Relaxed structures from a DFT study of S on Si's site at the coherent twin boundary on (111) in Si (Fd-3m)

They can include metastable forms, forms that only their symmetry keeps from distorting, and reference structures, such as a clean host or a free molecule. Many lattices were held, and may come from another functional. Learned potentials proposed many of the starting structures, and made any amorphous part.

A periodic cell with the fault and a point defect at one site (1 S and 287 Si atoms), relaxed in r2SCAN:
288
Lattice="11.54 -6.6626 0 0 13.3252 0 0 0 37.7229" pbc="T T T"
Si 11.538 -6.661 2.34
Si 9.609 -3.328 2.34
Si 7.691 0.002 2.341
Si 11.533 0.006 2.339
Si 9.619 3.335 2.34
Si 3.845 6.664 2.341
Si 7.695 6.667 2.34
Si 1.92 9.99 2.34
Si 5.769 9.99 2.339
Si 3.845 -0.012 2.355
Si 1.908 3.341 2.353
Si 5.779 3.34 2.354
Si 3.843 2.224 3.033
Si 7.691 -4.441 3.127
Si 11.529 -4.439 3.121
Si 5.771 -1.117 3.122
Si 9.614 -1.109 3.125
Si 7.698 2.224 3.122
Si 11.537 2.223 3.127
Si 1.915 5.561 3.122
Si 5.773 5.559 3.122
Si 9.615 5.554 3.125
Si 3.845 8.885 3.125
Si 1.918 12.209 3.121
Si 7.692 -4.441 5.48
Si 11.531 -4.427 5.47
Si 5.761 -1.125 5.471
Si 9.603 -1.104 5.479
S 3.84 2.224 5.478
Si 7.697 2.235 5.471
Si 11.539 2.223 5.48
Si 5.781 5.55 5.471
Si 1.903 5.555 5.47
Si 9.624 5.559 5.48
Si 3.843 8.873 5.479
Si 1.93 12.205 5.47
Si 9.62 -5.548 6.264
Si 7.687 -2.219 6.265
Si 11.527 -2.214 6.262
Si 1.829 1.06 6.292
Si 5.866 1.051 6.295
Si 9.608 1.114 6.262
Si 7.7 4.448 6.263
Si 3.839 4.551 6.292
Si 1.921 7.771 6.265
Si 5.766 7.766 6.262
Si 0.004 11.109 6.264
Si 3.844 11.094 6.262
Si 9.618 -5.549 8.614
Si 7.686 -2.219 8.615
Si 11.534 -2.219 8.616
Si 1.932 1.117 8.625
Si 5.758 1.116 8.626
Si 9.611 1.114 8.613
Si 3.843 4.43 8.625
Si 7.693 4.443 8.616
Si 1.92 7.768 8.615
Si 5.769 7.769 8.613
Si 0.002 11.106 8.614
Si 3.844 11.102 8.615
Si 9.611 -3.328 9.404
Si 0.001 0.002 9.398
Si 3.845 -0.002 9.409
Si 7.688 0.003 9.399
Si 11.534 0.002 9.404
Si 1.918 3.333 9.41
Si 5.769 3.333 9.409
Si 9.617 3.335 9.403
Si 3.845 6.659 9.398
Si 7.695 6.664 9.403
Si 1.922 9.99 9.404
Si 5.767 9.99 9.404
Si 9.614 -3.331 11.778
Si 3.845 -0.001 11.782
Si 7.692 -0.001 11.777
Si 11.537 0.001 11.778
Si 1.921 3.332 11.782
Si 5.768 3.331 11.782
Si 9.615 3.332 11.778
Si 3.844 6.663 11.776
Si 7.692 6.663 11.778
Si 11.537 6.662 11.776
Si 1.921 9.993 11.778
Si 5.768 9.993 11.778
Si 9.615 -5.552 12.566
Si 7.691 -2.222 12.567
Si 11.536 -2.22 12.568
Si 1.92 1.109 12.567
Si 5.769 1.109 12.567
Si 9.614 1.111 12.567
Si 3.844 4.443 12.567
Si 7.693 4.442 12.567
Si 11.538 4.441 12.566
Si 1.921 7.773 12.567
Si 5.768 7.772 12.566
Si 3.845 11.102 12.568
Si 9.615 -5.552 14.92
Si 7.692 -2.221 14.921
Si 11.538 -2.221 14.922
Si 1.921 1.11 14.921
Si 5.769 1.11 14.921
Si 9.615 1.111 14.921
Si 3.845 4.442 14.921
Si 7.692 4.442 14.921
Si 11.539 4.441 14.92
Si 1.921 7.773 14.921
Si 5.769 7.773 14.921
Si 3.845 11.104 14.922
Si 7.692 -4.442 15.706
Si 11.538 -4.442 15.706
Si 5.768 -1.111 15.706
Si 9.614 -1.11 15.706
Si 3.845 2.221 15.705
Si 7.692 2.221 15.706
Si 11.538 2.221 15.706
Si 1.922 5.552 15.706
Si 5.769 5.552 15.706
Si 9.616 5.552 15.706
Si 3.845 8.883 15.706
Si 1.922 12.214 15.706
Si 7.692 -4.442 18.062
Si 11.539 -4.442 18.062
Si 1.922 -1.111 18.062
Si 5.769 -1.111 18.062
Si 9.615 -1.111 18.061
Si 3.845 2.221 18.061
Si 7.692 2.221 18.062
Si 11.539 2.221 18.062
Si 1.922 5.552 18.062
Si 5.769 5.552 18.062
Si 9.616 5.552 18.061
Si 3.846 8.883 18.061
Si 11.539 -6.663 18.847
Si 5.769 -3.332 18.847
Si 9.615 -3.332 18.847
Si 3.845 -0.001 18.847
Si 7.692 0 18.847
Si 11.539 0 18.847
Si 1.922 3.331 18.847
Si 5.769 3.331 18.847
Si 9.615 3.331 18.847
Si 3.845 6.662 18.847
Si 7.692 6.662 18.847
Si 1.922 9.993 18.847
Si 5.769 -3.332 21.203
Si 9.616 -3.332 21.203
Si -0.001 -0.001 21.203
Si 3.846 -0.001 21.203
Si 7.693 -0.001 21.203
Si 1.923 3.331 21.203
Si 5.769 3.331 21.203
Si 9.616 3.331 21.203
Si -0.001 6.662 21.203
Si 3.846 6.662 21.203
Si 7.693 6.662 21.203
Si 1.923 9.993 21.203
Si 9.616 -5.553 21.988
Si 3.846 -2.221 21.988
Si 7.692 -2.222 21.988
Si 1.923 1.11 21.988
Si 5.769 1.11 21.988
Si 9.616 1.11 21.988
Si -0.001 4.441 21.988
Si 3.846 4.441 21.988
Si 7.692 4.441 21.988
Si 1.922 7.772 21.988
Si 5.769 7.772 21.988
Si -0.001 11.104 21.988
Si 9.616 -5.553 24.344
Si 3.846 -2.221 24.344
Si 7.693 -2.221 24.344
Si 1.923 1.11 24.344
Si 5.769 1.11 24.343
Si 9.616 1.11 24.344
Si 0 4.441 24.344
Si 3.846 4.441 24.344
Si 7.693 4.441 24.344
Si 1.923 7.773 24.344
Si 5.77 7.773 24.344
Si -0.001 11.104 24.344
Si 7.693 -4.442 25.129
Si 1.923 -1.111 25.128
Si 5.769 -1.111 25.128
Si 9.616 -1.111 25.129
Si -0.001 2.22 25.128
Si 3.846 2.22 25.128
Si 7.693 2.22 25.128
Si 1.923 5.552 25.128
Si 5.769 5.552 25.128
Si 9.616 5.552 25.129
Si -0.001 8.883 25.129
Si 3.846 8.883 25.129
Si 7.693 -4.442 27.483
Si 1.923 -1.11 27.482
Si 5.77 -1.11 27.482
Si 9.617 -1.11 27.482
Si 0 2.221 27.482
Si 3.846 2.221 27.482
Si 7.693 2.221 27.482
Si 1.923 5.552 27.482
Si 5.77 5.552 27.482
Si 9.616 5.552 27.483
Si 0 8.883 27.483
Si 3.846 8.884 27.483
Si 5.77 -3.331 28.271
Si 9.617 -3.331 28.271
Si 0 0 28.271
Si 3.846 0 28.27
Si 7.693 0 28.271
Si 1.923 3.331 28.271
Si 5.769 3.331 28.271
Si 9.616 3.331 28.271
Si 0 6.662 28.271
Si 3.846 6.663 28.271
Si 7.693 6.662 28.271
Si 1.923 9.994 28.271
Si 5.769 -3.33 30.646
Si 9.617 -3.331 30.645
Si 0 0.001 30.645
Si 3.846 0.001 30.645
Si 7.693 0.001 30.645
Si 1.923 3.332 30.645
Si 5.769 3.332 30.645
Si 9.616 3.332 30.645
Si 0 6.663 30.646
Si 3.846 6.663 30.645
Si 7.692 6.663 30.645
Si 1.923 9.995 30.645
Si 7.693 -4.441 31.433
Si 1.923 -1.109 31.434
Si 5.769 -1.109 31.434
Si 9.616 -1.11 31.433
Si 0 2.222 31.434
Si 3.846 2.222 31.434
Si 7.692 2.221 31.434
Si 1.923 5.552 31.434
Si 5.769 5.553 31.434
Si 9.616 5.553 31.433
Si 0 8.884 31.433
Si 3.846 8.885 31.433
Si 7.692 -4.441 33.787
Si 1.922 -1.109 33.788
Si 5.769 -1.109 33.788
Si 9.616 -1.11 33.787
Si 0 2.222 33.788
Si 3.846 2.222 33.788
Si 7.691 2.222 33.788
Si 11.539 2.222 33.786
Si 1.923 5.553 33.788
Si 5.768 5.553 33.788
Si 9.615 5.553 33.787
Si 3.845 8.886 33.787
Si 9.616 -5.551 34.57
Si 3.846 -2.219 34.573
Si 7.692 -2.219 34.57
Si 1.923 1.112 34.574
Si 5.769 1.112 34.574
Si 9.615 1.112 34.57
Si 0 4.443 34.572
Si 3.846 4.443 34.574
Si 7.692 4.443 34.572
Si 11.539 4.443 34.57
Si 1.923 7.774 34.57
Si 5.769 7.774 34.57
Si 9.615 -5.551 36.925
Si 3.846 -2.22 36.929
Si 7.692 -2.219 36.925
Si 11.538 -2.218 36.928
Si 1.922 1.112 36.932
Si 5.768 1.112 36.932
Si 9.615 1.112 36.925
Si 3.845 4.444 36.932
Si 7.692 4.444 36.928
Si 11.538 4.443 36.925
Si 1.922 7.775 36.925
Si 5.768 7.775 36.925
Si 11.537 -6.662 37.709
Si 5.769 -3.33 37.708
Si 9.614 -3.33 37.708
Si 3.845 0.007 37.718
Si 7.693 0.001 37.71
Si 11.538 0.003 37.708
Si 1.926 3.331 37.717
Si 5.764 3.331 37.717
Si 9.616 3.333 37.708
Si 3.845 6.666 37.71
Si 7.692 6.665 37.708
Si 1.921 9.995 37.708

A periodic cell with the fault and a point defect at one site (1 S and 287 Si atoms), relaxed in r2SCAN:
288
Lattice="11.54 -6.6626 0 0 13.3252 0 0 0 37.7229" pbc="T T T"
Si 5.771 -3.327 2.34
Si 9.624 -3.334 2.342
Si 3.852 -0.115 2.31
Si 7.705 -0.005 2.343
Si 9.611 3.329 2.34
Si 1.827 3.394 2.31
Si 5.86 3.384 2.314
Si 0.004 6.662 2.339
Si 3.848 6.676 2.343
Si 7.688 6.659 2.34
Si 11.532 6.658 2.342
Si 1.924 10.002 2.342
Si 11.536 -4.455 3.135
Si 7.693 -4.442 3.126
Si 5.789 -1.112 3.136
Si 9.629 -1.115 3.127
S 3.853 2.226 3.132
Si 7.7 2.207 3.137
Si 9.608 5.547 3.125
Si 1.931 5.57 3.136
Si 5.761 5.566 3.137
Si -0.001 8.884 3.126
Si 3.848 8.897 3.127
Si 1.91 12.218 3.135
Si 7.694 -4.442 5.478
Si 11.533 -4.443 5.484
Si 5.775 -1.118 5.484
Si 9.616 -1.111 5.48
Si 7.702 2.22 5.485
Si 1.919 5.56 5.485
Si 5.774 5.56 5.485
Si 9.616 5.552 5.479
Si 0 8.884 5.478
Si 3.846 8.883 5.48
Si 1.919 12.209 5.484
Si 3.848 2.222 5.567
Si 3.846 -2.222 6.265
Si 7.698 -2.225 6.266
Si 1.913 1.104 6.251
Si 5.782 1.103 6.251
Si 9.623 1.108 6.265
Si -0.001 4.442 6.265
Si 7.694 4.442 6.265
Si 11.536 4.439 6.265
Si 3.847 4.456 6.251
Si 1.922 7.78 6.266
Si 5.771 7.779 6.266
Si 9.612 7.771 6.265
Si 7.692 -2.224 8.618
Si 11.538 -2.221 8.617
Si 1.927 1.112 8.609
Si 5.764 1.111 8.609
Si 9.616 1.109 8.618
Si 3.845 4.436 8.609
Si 7.693 4.441 8.617
Si 11.538 4.44 8.617
Si 1.921 7.773 8.618
Si 5.769 7.772 8.618
Si 9.615 7.771 8.617
Si 3.846 11.101 8.617
Si 9.616 -3.333 9.404
Si 3.846 -0.002 9.398
Si 7.693 -0.003 9.4
Si 11.538 -0.001 9.405
Si 1.922 3.33 9.398
Si 5.768 3.329 9.398
Si 9.615 3.33 9.404
Si 3.844 6.663 9.4
Si 7.692 6.661 9.404
Si 11.539 6.661 9.4
Si 1.922 9.993 9.404
Si 5.768 9.992 9.405
Si 9.615 -3.333 11.777
Si 3.845 -0.001 11.774
Si 7.691 -0.002 11.775
Si 11.538 -0.002 11.778
Si 1.922 3.329 11.773
Si 5.767 3.328 11.773
Si 9.615 3.33 11.777
Si 3.844 6.66 11.775
Si 7.692 6.66 11.777
Si 11.539 6.661 11.775
Si 1.921 9.992 11.777
Si 5.768 9.991 11.778
Si 7.691 -2.223 12.565
Si 11.539 -2.223 12.563
Si 1.922 1.108 12.563
Si 5.768 1.108 12.563
Si 9.613 1.108 12.565
Si 3.844 4.439 12.563
Si 7.69 4.439 12.563
Si 11.538 4.44 12.564
Si 1.922 7.771 12.565
Si 5.767 7.77 12.565
Si 9.615 7.77 12.564
Si 3.845 11.102 12.564
Si 7.691 -2.223 14.918
Si 11.538 -2.223 14.917
Si 1.921 1.108 14.917
Si 5.767 1.108 14.918
Si 9.614 1.108 14.918
Si 3.844 4.439 14.917
Si 7.69 4.439 14.917
Si 11.537 4.44 14.918
Si 1.921 7.771 14.918
Si 5.767 7.771 14.918
Si 9.614 7.771 14.918
Si 3.844 11.103 14.918
Si 11.538 -4.444 15.702
Si 5.767 -1.113 15.703
Si 9.614 -1.113 15.702
Si 3.844 2.218 15.703
Si 7.69 2.218 15.703
Si 11.537 2.219 15.702
Si 1.921 5.55 15.702
Si 5.767 5.55 15.702
Si 9.613 5.549 15.702
Si 3.844 8.881 15.702
Si 7.691 8.881 15.702
Si 1.92 12.213 15.703
Si 11.537 -4.444 18.058
Si 5.767 -1.112 18.058
Si 9.614 -1.113 18.058
Si 3.844 2.219 18.058
Si 7.69 2.219 18.058
Si 11.537 2.219 18.058
Si 1.92 5.55 18.058
Si 5.767 5.55 18.058
Si 9.613 5.55 18.058
Si 3.844 8.882 18.058
Si 7.69 8.881 18.058
Si 1.92 12.213 18.058
Si 9.614 -3.334 18.843
Si 3.843 -0.002 18.844
Si 7.69 -0.003 18.843
Si 11.537 -0.002 18.843
Si 1.92 3.329 18.844
Si 5.767 3.329 18.844
Si 9.613 3.329 18.843
Si 3.843 6.66 18.843
Si 7.69 6.66 18.843
Si 11.536 6.66 18.843
Si 1.92 9.992 18.843
Si 5.767 9.992 18.843
Si 9.614 -3.333 21.199
Si 3.844 -0.002 21.2
Si 7.69 -0.002 21.199
Si 11.537 -0.002 21.199
Si 1.92 3.329 21.199
Si 5.767 3.329 21.2
Si 9.614 3.329 21.199
Si 3.844 6.661 21.199
Si 7.69 6.661 21.199
Si 11.537 6.66 21.199
Si 1.92 9.992 21.199
Si 5.767 9.992 21.199
Si 7.69 -2.223 21.984
Si 11.537 -2.223 21.984
Si 1.92 1.108 21.985
Si 5.767 1.108 21.985
Si 9.613 1.108 21.985
Si 3.843 4.44 21.985
Si 7.69 4.439 21.984
Si 11.537 4.439 21.984
Si 1.92 7.771 21.984
Si 5.767 7.771 21.985
Si 9.613 7.771 21.984
Si 3.843 11.102 21.985
Si 7.69 -2.222 24.34
Si 11.537 -2.223 24.34
Si 1.921 1.109 24.34
Si 5.767 1.109 24.341
Si 9.614 1.109 24.34
Si 3.844 4.44 24.341
Si 7.691 4.44 24.34
Si 11.537 4.44 24.34
Si 1.921 7.771 24.34
Si 5.767 7.771 24.34
Si 9.614 7.771 24.34
Si 3.844 11.103 24.34
Si 11.537 -4.444 25.125
Si 5.767 -1.112 25.125
Si 9.614 -1.112 25.125
Si 3.844 2.219 25.126
Si 7.69 2.219 25.125
Si 11.537 2.219 25.125
Si 1.92 5.55 25.125
Si 5.767 5.55 25.125
Si 9.614 5.55 25.125
Si 3.844 8.882 25.125
Si 7.69 8.882 25.125
Si 1.92 12.213 25.125
Si 11.538 -4.443 27.479
Si 5.768 -1.111 27.479
Si 9.614 -1.111 27.478
Si 3.845 2.22 27.479
Si 7.692 2.22 27.479
Si 11.538 2.22 27.478
Si 1.921 5.551 27.478
Si 5.768 5.551 27.479
Si 9.615 5.551 27.478
Si 3.845 8.882 27.479
Si 7.691 8.883 27.478
Si 1.922 12.214 27.479
Si 9.614 -3.332 28.267
Si 3.845 -0.001 28.267
Si 7.691 -0.001 28.267
Si 11.538 -0.001 28.267
Si 1.921 3.33 28.267
Si 5.768 3.33 28.268
Si 9.615 3.33 28.267
Si 3.845 6.661 28.267
Si 7.692 6.662 28.267
Si 11.538 6.662 28.267
Si 1.921 9.993 28.267
Si 5.768 9.993 28.267
Si 5.768 -3.332 30.642
Si 9.615 -3.332 30.641
Si -0.001 0 30.642
Si 3.846 0 30.642
Si 7.692 0 30.641
Si 11.538 -0.001 30.642
Si 1.922 3.331 30.642
Si 5.769 3.331 30.642
Si 9.616 3.331 30.641
Si 3.845 6.662 30.641
Si 7.692 6.663 30.641
Si 1.922 9.994 30.641
Si 7.692 -4.442 31.43
Si 11.539 -4.442 31.43
Si 1.923 -1.111 31.43
Si 5.769 -1.111 31.43
Si 9.615 -1.111 31.43
Si 3.846 2.221 31.429
Si 7.693 2.221 31.43
Si 1.922 5.552 31.43
Si 5.769 5.553 31.43
Si 9.616 5.552 31.43
Si -0.001 8.883 31.43
Si 3.846 8.883 31.43
Si 7.693 -4.442 33.784
Si 11.539 -4.442 33.784
Si 1.923 -1.111 33.784
Si 5.77 -1.111 33.783
Si 9.617 -1.111 33.783
Si 3.847 2.221 33.784
Si 7.695 2.221 33.783
Si 1.922 5.554 33.784
Si 5.771 5.554 33.783
Si 9.616 5.552 33.784
Si 0 8.884 33.784
Si 3.846 8.884 33.783
Si 9.616 -5.553 34.569
Si 3.847 -2.22 34.568
Si 7.694 -2.221 34.568
Si 1.923 1.111 34.566
Si 5.771 1.111 34.565
Si 9.617 1.109 34.568
Si 0.001 4.442 34.568
Si 3.847 4.443 34.565
Si 7.692 4.442 34.57
Si 1.924 7.775 34.568
Si 5.769 7.775 34.568
Si -0.001 11.105 34.569
Si 3.847 -2.217 36.929
Si 7.698 -2.222 36.924
Si 1.923 1.11 36.921
Si 5.773 1.11 36.919
Si 9.62 1.108 36.924
Si 0.003 4.44 36.929
Si 3.847 4.445 36.919
Si 7.69 4.44 36.931
Si 11.537 4.442 36.924
Si 1.924 7.778 36.924
Si 5.77 7.778 36.924
Si 9.615 7.771 36.924
Si 11.539 -6.663 37.71
Si 5.771 -3.326 37.71
Si 9.621 -3.334 37.712
Si 3.848 0.011 37.701
Si 7.697 -0.001 37.71
Si 1.933 3.328 37.701
Si 5.76 3.326 37.702
Si 9.614 3.329 37.711
Si 0.005 6.661 37.71
Si 3.847 6.667 37.71
Si 7.689 6.662 37.711
Si 1.923 10 37.712

A periodic cell with the fault and a point defect at one site (1 S and 287 Si atoms), relaxed in r2SCAN:
288
Lattice="11.54 -6.6626 0 0 13.3252 0 0 0 37.7229" pbc="T T T"
Si 5.771 -3.332 2.339
Si 9.614 -3.323 2.343
Si 3.856 -0.002 2.344
Si 7.694 0 2.339
Si 1.927 3.339 2.344
Si 5.77 3.331 2.339
Si 9.612 3.325 2.343
Si 0.001 6.662 2.34
Si 3.848 6.662 2.339
Si 7.686 6.661 2.343
Si 1.93 9.986 2.343
Si 0.001 0 2.428
Si 7.694 -4.442 3.124
Si 1.936 -1.118 3.111
Si 5.776 -1.113 3.126
Si 9.616 -1.105 3.126
Si 0.001 2.235 3.111
Si 3.848 2.221 3.125
Si 7.69 2.217 3.126
Si 5.766 5.55 3.126
Si 9.606 5.545 3.111
Si 1.926 5.558 3.126
Si 0 8.883 3.124
Si 3.852 8.879 3.126
Si 7.693 -4.442 5.478
Si 1.919 -1.109 5.47
Si 5.771 -1.111 5.48
Si 9.616 -1.11 5.48
Si 0 2.215 5.47
Si 3.848 2.221 5.478
Si 7.693 2.219 5.48
Si 1.924 5.552 5.48
Si 5.77 5.552 5.48
Si 9.621 5.554 5.471
Si 0 8.881 5.478
Si 3.847 8.882 5.48
Si 9.617 -5.553 6.256
Si 3.847 -2.222 6.259
Si 7.693 -2.222 6.263
Si 1.924 1.11 6.256
Si 5.77 1.11 6.262
Si 9.617 1.109 6.262
Si 0 4.442 6.259
Si 3.848 4.441 6.262
Si 7.694 4.441 6.259
Si 1.924 7.772 6.263
Si 5.77 7.773 6.262
Si 0.001 11.103 6.256
Si 9.617 -5.553 8.611
Si 3.846 -2.221 8.613
Si 7.693 -2.222 8.615
Si 1.923 1.109 8.611
Si 5.77 1.11 8.615
Si 9.617 1.11 8.615
Si 0 4.44 8.613
Si 3.847 4.44 8.615
Si 7.695 4.441 8.613
Si 1.923 7.772 8.615
Si 5.77 7.772 8.615
Si 0 11.104 8.611
Si 5.77 -3.332 9.402
Si 9.617 -3.333 9.402
Si 0.001 -0.001 9.401
Si 3.847 0 9.402
Si 7.694 -0.001 9.403
Si 1.924 3.33 9.402
Si 5.771 3.331 9.403
Si 9.618 3.331 9.401
Si 0 6.661 9.402
Si 3.847 6.662 9.403
Si 7.695 6.662 9.402
Si 1.924 9.994 9.402
Si 5.771 -3.332 11.777
Si 9.618 -3.332 11.776
Si 0.001 -0.001 11.776
Si 3.847 -0.001 11.776
Si 7.694 0 11.777
Si 1.924 3.33 11.776
Si 5.771 3.331 11.777
Si 9.618 3.331 11.776
Si 0.001 6.662 11.777
Si 3.848 6.662 11.777
Si 7.695 6.662 11.776
Si 1.924 9.994 11.776
Si 9.618 -5.553 12.565
Si 3.847 -2.222 12.565
Si 7.694 -2.222 12.565
Si 1.924 1.109 12.565
Si 5.771 1.11 12.565
Si 9.618 1.11 12.565
Si 0.001 4.441 12.565
Si 3.847 4.441 12.565
Si 7.694 4.441 12.565
Si 1.924 7.773 12.565
Si 5.771 7.772 12.565
Si 0.001 11.104 12.565
Si 9.618 -5.553 14.919
Si 3.848 -2.221 14.919
Si 7.695 -2.221 14.919
Si 1.925 1.11 14.919
Si 5.772 1.11 14.919
Si 9.618 1.11 14.919
Si 0.002 4.441 14.919
Si 3.848 4.441 14.919
Si 7.695 4.441 14.919
Si 1.925 7.773 14.919
Si 5.772 7.772 14.919
Si 0.002 11.104 14.919
Si 7.695 -4.442 15.703
Si 1.925 -1.111 15.704
Si 5.772 -1.111 15.703
Si 9.618 -1.111 15.703
Si 0.002 2.22 15.704
Si 3.848 2.22 15.703
Si 7.695 2.22 15.703
Si 1.925 5.552 15.703
Si 5.772 5.551 15.703
Si 9.618 5.552 15.704
Si 0.002 8.883 15.703
Si 3.848 8.883 15.703
Si 7.695 -4.442 18.059
Si 1.925 -1.111 18.059
Si 5.772 -1.111 18.059
Si 9.619 -1.111 18.059
Si 0.002 2.22 18.059
Si 3.849 2.22 18.059
Si 7.695 2.22 18.059
Si 1.925 5.552 18.059
Si 5.772 5.551 18.059
Si 9.619 5.552 18.059
Si 0.002 8.883 18.059
Si 3.849 8.883 18.059
Si 5.772 -3.332 18.845
Si 9.619 -3.332 18.845
Si 0.002 -0.001 18.845
Si 3.849 -0.001 18.845
Si 7.695 -0.001 18.844
Si 1.925 3.331 18.845
Si 5.772 3.331 18.845
Si 9.619 3.33 18.844
Si 0.002 6.662 18.845
Si 3.849 6.662 18.844
Si 7.695 6.662 18.845
Si 1.925 9.993 18.844
Si 5.772 -3.332 21.2
Si 9.619 -3.332 21.2
Si 0.002 -0.001 21.2
Si 3.849 -0.001 21.2
Si 7.695 -0.001 21.2
Si 1.925 3.331 21.2
Si 5.772 3.331 21.2
Si 9.619 3.331 21.2
Si 0.002 6.662 21.2
Si 3.849 6.662 21.2
Si 7.695 6.662 21.2
Si 1.925 9.993 21.2
Si 9.618 -5.553 21.985
Si 3.849 -2.222 21.986
Si 7.695 -2.221 21.985
Si 1.925 1.11 21.986
Si 5.772 1.11 21.985
Si 9.618 1.109 21.985
Si 0.002 4.441 21.986
Si 3.849 4.441 21.985
Si 7.695 4.441 21.986
Si 1.925 7.772 21.985
Si 5.772 7.772 21.986
Si 0.002 11.103 21.985
Si 9.619 -5.553 24.341
Si 3.849 -2.222 24.342
Si 7.696 -2.221 24.341
Si 1.926 1.11 24.341
Si 5.773 1.11 24.341
Si 9.619 1.11 24.341
Si 0.002 4.441 24.342
Si 3.849 4.441 24.341
Si 7.696 4.441 24.342
Si 1.926 7.772 24.341
Si 5.772 7.772 24.341
Si 0.002 11.103 24.341
Si 7.695 -4.442 25.125
Si 1.926 -1.111 25.126
Si 5.772 -1.111 25.126
Si 9.619 -1.111 25.126
Si 0.002 2.22 25.126
Si 3.849 2.22 25.125
Si 7.696 2.22 25.126
Si 1.926 5.551 25.126
Si 5.772 5.551 25.126
Si 9.619 5.551 25.126
Si 0.002 8.882 25.125
Si 3.849 8.882 25.126
Si 7.696 -4.442 27.479
Si 1.926 -1.111 27.48
Si 5.773 -1.111 27.48
Si 9.619 -1.111 27.48
Si 0.003 2.22 27.48
Si 3.849 2.22 27.479
Si 7.696 2.221 27.48
Si 1.926 5.552 27.48
Si 5.773 5.551 27.48
Si 9.619 5.552 27.48
Si 0.003 8.883 27.479
Si 3.85 8.883 27.48
Si 5.773 -3.332 28.268
Si 9.619 -3.332 28.268
Si 0.003 -0.001 28.267
Si 3.849 0 28.268
Si 7.696 0 28.268
Si 1.926 3.33 28.268
Si 5.772 3.33 28.269
Si 9.619 3.331 28.268
Si 0.002 6.663 28.268
Si 3.849 6.662 28.268
Si 7.696 6.662 28.268
Si 1.926 9.993 28.268
Si 5.773 -3.332 30.642
Si 9.619 -3.33 30.642
Si 0.002 -0.001 30.642
Si 3.85 0 30.642
Si 7.696 0 30.643
Si 1.926 3.332 30.642
Si 5.772 3.331 30.643
Si 9.618 3.33 30.642
Si 0.003 6.663 30.642
Si 3.849 6.662 30.643
Si 7.694 6.663 30.642
Si 1.927 9.992 30.642
Si 7.698 -4.442 31.432
Si 1.927 -1.111 31.426
Si 5.773 -1.112 31.43
Si 9.62 -1.109 31.43
Si 0.003 2.221 31.426
Si 3.847 2.22 31.433
Si 7.695 2.221 31.431
Si 1.925 5.553 31.43
Si 5.772 5.551 31.431
Si 9.618 5.551 31.427
Si 0.003 8.885 31.432
Si 3.851 8.883 31.43
Si 7.699 -4.444 33.791
Si 1.927 -1.112 33.779
Si 5.775 -1.113 33.784
Si 9.62 -1.107 33.784
Si 0.002 2.223 33.779
Si 3.845 2.218 33.792
Si 7.692 2.219 33.785
Si 5.769 5.549 33.785
Si 1.925 5.556 33.784
Si 9.617 5.551 33.78
Si 0.002 8.887 33.791
Si 3.853 8.882 33.784
Si 9.628 -5.558 34.561
Si 3.851 -2.222 34.569
Si 7.7 -2.223 34.57
Si 1.915 1.104 34.56
Si 5.768 1.107 34.571
Si 9.618 1.115 34.572
Si 0.002 4.445 34.569
Si 3.844 4.44 34.571
Si 7.693 4.44 34.569
Si 1.926 7.778 34.57
Si 5.776 7.769 34.572
Si 0.002 11.115 34.561
Si 9.521 -5.492 36.893
Si 3.859 -2.227 36.924
Si 7.698 -2.222 36.922
Si 5.766 1.107 36.923
Si 9.619 1.117 36.925
Si 2.017 1.163 36.894
Si 3.842 4.438 36.923
Si 7.685 4.436 36.924
Si 0.002 4.454 36.924
Si 1.925 7.776 36.922
Si 5.777 7.77 36.925
Si 0.006 10.991 36.893
Si 5.783 -3.336 37.708
Si 9.625 -3.315 37.717
S 0.003 0.001 37.714
Si 3.855 -0.015 37.718
Si 7.693 0 37.709
Si 1.915 3.344 37.718
Si 5.761 3.325 37.708
Si 9.603 3.333 37.717
Si 7.689 6.648 37.717
Si 0.003 6.674 37.708
Si 3.847 6.661 37.709
Si 1.943 9.991 37.717
